Relaxed structures: R-3m Sb(0001) on I4/mmm PbF4(001)

6 cells of Sb(0001) on 5 of PbF4(001), with [1-210] along [100]; the film is strained by −1.1% and −4.9% in the plane and +4.1% along its normal. The learned potential PET-MAD placed the film on the substrate, for up to three pairs of terminations. DFT then relaxed up to 6 Å on each side of the interface, with the rest of the substrate held and the rest of the film rigid, and the same atoms of each slab alone.

The interface (F100Pb25Sb48), relaxed in r2SCAN+rVV10:
173
Lattice="4.2807 0 0 0 21.4033 0 0 0 48" pbc="T T F"
F 4.27 0.003 6.798
F 4.27 4.284 6.798
F 4.27 8.565 6.798
F 4.27 12.845 6.798
F 4.27 17.126 6.798
F 4.274 2.141 8.713
F 2.136 4.276 8.713
F 4.274 6.421 8.713
F 2.136 8.557 8.713
F 4.274 10.702 8.713
F 2.136 12.838 8.713
F 4.274 14.983 8.713
F 2.136 17.118 8.713
F 4.274 19.264 8.713
F 2.136 21.399 8.713
Pb 4.277 0.001 8.754
Pb 4.277 4.282 8.754
Pb 4.277 8.563 8.754
Pb 4.277 12.843 8.754
Pb 4.277 17.124 8.754
F 0.001 0.005 10.724
F 0.001 4.285 10.724
F 0.001 8.566 10.724
F 0.001 12.847 10.724
F 0.001 17.127 10.724
F 2.142 2.143 10.775
F 2.142 6.423 10.775
F 2.142 10.704 10.775
F 2.142 14.985 10.775
F 2.142 19.265 10.775
F 2.14 0 12.749
F 0 2.14 12.749
Pb 2.14 2.14 12.749
F 2.14 4.281 12.749
F 0 6.421 12.749
Pb 2.14 6.421 12.749
F 2.14 8.561 12.749
F 0 10.702 12.749
Pb 2.14 10.702 12.749
F 2.14 12.842 12.749
F 0 14.982 12.749
Pb 2.14 14.982 12.749
F 2.14 17.123 12.749
F 0 19.263 12.749
Pb 2.14 19.263 12.749
F 0 0 14.613
F 0 4.281 14.613
F 0 8.561 14.613
F 0 12.842 14.613
F 0 17.123 14.613
F 2.14 2.14 14.73
F 2.14 6.421 14.73
F 2.14 10.702 14.73
F 2.14 14.982 14.73
F 2.14 19.263 14.73
Pb 0 0 16.594
F 2.14 0 16.594
F 0 2.14 16.594
Pb 0 4.281 16.594
F 2.14 4.281 16.594
F 0 6.421 16.594
Pb 0 8.561 16.594
F 2.14 8.561 16.594
F 0 10.702 16.594
Pb 0 12.842 16.594
F 2.14 12.842 16.594
F 0 14.982 16.594
Pb 0 17.123 16.594
F 2.14 17.123 16.594
F 0 19.263 16.594
F 2.14 2.14 18.458
F 2.14 6.421 18.458
F 2.14 10.702 18.458
F 2.14 14.982 18.458
F 2.14 19.263 18.458
F 0 0 18.575
F 0 4.281 18.575
F 0 8.561 18.575
F 0 12.842 18.575
F 0 17.123 18.575
F 2.14 0 20.439
F 0 2.14 20.439
Pb 2.14 2.14 20.439
F 2.14 4.281 20.439
F 0 6.421 20.439
Pb 2.14 6.421 20.439
F 2.14 8.561 20.439
F 0 10.702 20.439
Pb 2.14 10.702 20.439
F 2.14 12.842 20.439
F 0 14.982 20.439
Pb 2.14 14.982 20.439
F 2.14 17.123 20.439
F 0 19.263 20.439
Pb 2.14 19.263 20.439
F 2.2 2.137 22.523
F 2.286 19.309 22.531
F 4.253 0.016 22.579
F 2.331 6.33 22.596
F 2.476 10.82 22.625
F 2.42 14.972 22.598
F 0.477 8.527 22.655
F 0.186 4.267 22.846
F 0.475 17.166 22.926
F 0.343 12.938 22.988
Pb 2.642 8.511 23.574
Pb 2.517 4.033 23.846
Pb 2.699 17.435 23.843
Pb 2.427 12.938 23.862
Pb 4.049 0.096 24.563
F 4.022 2.159 24.665
F 1.912 0.107 24.816
F 0.917 10.501 24.82
F 3.946 19.448 24.838
F 3.844 6.341 24.883
F 1.499 15.244 25.316
F 1.014 8.148 25.983
F 3.087 9.549 26.255
F 1.524 17.787 26.444
F 3.952 4.28 26.479
F 1.78 5.716 26.533
F 3.673 16.445 26.549
F 4.069 0.224 26.649
F 2.158 11.957 26.559
Sb 1.228 10.111 26.689
Sb 4.146 6.179 26.781
Sb 1.217 15.964 27.093
F 4.166 14.085 27.21
Sb 1.882 2.065 28.436
Sb 3.965 19.618 28.375
Sb 4.005 12.454 28.585
Sb 1.724 8.106 29.549
Sb 4.03 3.461 29.75
Sb 1.831 20.95 29.837
Sb 3.837 9.875 30.207
Sb 1.884 13.508 30.201
Sb 4.007 17.352 30.212
Sb 1.858 18.198 32.191
Sb 3.991 0.437 32.411
Sb 1.836 3.975 32.375
Sb 3.998 7.603 32.406
Sb 1.846 11.242 32.37
Sb 3.993 14.735 32.446
Sb 1.848 1.625 33.991
Sb 3.989 5.192 33.991
Sb 1.848 8.759 33.991
Sb 3.989 12.326 33.991
Sb 1.848 15.894 33.991
Sb 3.989 19.461 33.991
Sb 3.989 2.841 36.345
Sb 1.849 6.408 36.345
Sb 3.989 9.975 36.345
Sb 1.849 13.542 36.345
Sb 3.989 17.11 36.345
Sb 1.849 20.677 36.345
Sb 3.99 0.425 37.903
Sb 1.849 3.992 37.903
Sb 3.99 7.559 37.903
Sb 1.849 11.127 37.903
Sb 3.99 14.694 37.903
Sb 1.849 18.261 37.903
Sb 1.851 1.561 40.324
Sb 3.991 5.128 40.324
Sb 1.851 8.696 40.324
Sb 3.991 12.263 40.324
Sb 1.851 15.83 40.324
Sb 3.991 19.397 40.324
Sb 3.991 2.715 41.889
Sb 1.85 6.282 41.889
Sb 3.991 9.849 41.889
Sb 1.85 13.416 41.889
Sb 3.991 16.984 41.889
Sb 1.85 20.551 41.889

The strained slab of R-3m Sb(0001) alone (Sb48), relaxed in r2SCAN+rVV10:
48
Lattice="4.2807 0 0 0 21.4033 0 0 0 26.88" pbc="T T F"
Sb 1.818 2.135 6.722
Sb 3.957 5.7 6.721
Sb 1.817 9.267 6.721
Sb 3.957 12.832 6.721
Sb 1.816 16.399 6.723
Sb 3.957 19.971 6.727
Sb 3.96 3.291 8.287
Sb 1.817 6.859 8.285
Sb 3.958 10.423 8.287
Sb 1.819 13.99 8.288
Sb 3.957 17.558 8.286
Sb 1.818 21.13 8.288
Sb 3.959 0.853 10.707
Sb 1.819 4.42 10.706
Sb 3.958 7.987 10.707
Sb 1.819 11.551 10.706
Sb 3.959 15.121 10.706
Sb 1.818 18.688 10.705
Sb 1.818 2.002 12.261
Sb 3.958 5.569 12.261
Sb 1.818 9.137 12.261
Sb 3.958 12.704 12.261
Sb 1.818 16.271 12.261
Sb 3.958 19.838 12.261
Sb 3.959 3.218 14.616
Sb 1.819 6.786 14.616
Sb 3.959 10.353 14.616
Sb 1.819 13.92 14.616
Sb 3.959 17.487 14.616
Sb 1.819 21.055 14.616
Sb 3.959 0.803 16.174
Sb 1.819 4.37 16.174
Sb 3.959 7.937 16.174
Sb 1.819 11.504 16.174
Sb 3.959 15.072 16.174
Sb 1.819 18.639 16.174
Sb 1.82 1.939 18.595
Sb 3.961 5.506 18.595
Sb 1.82 9.073 18.595
Sb 3.961 12.641 18.595
Sb 1.82 16.208 18.595
Sb 3.961 19.775 18.595
Sb 3.96 3.092 20.159
Sb 1.82 6.66 20.159
Sb 3.96 10.227 20.159
Sb 1.82 13.794 20.159
Sb 3.96 17.361 20.159
Sb 1.82 20.929 20.159
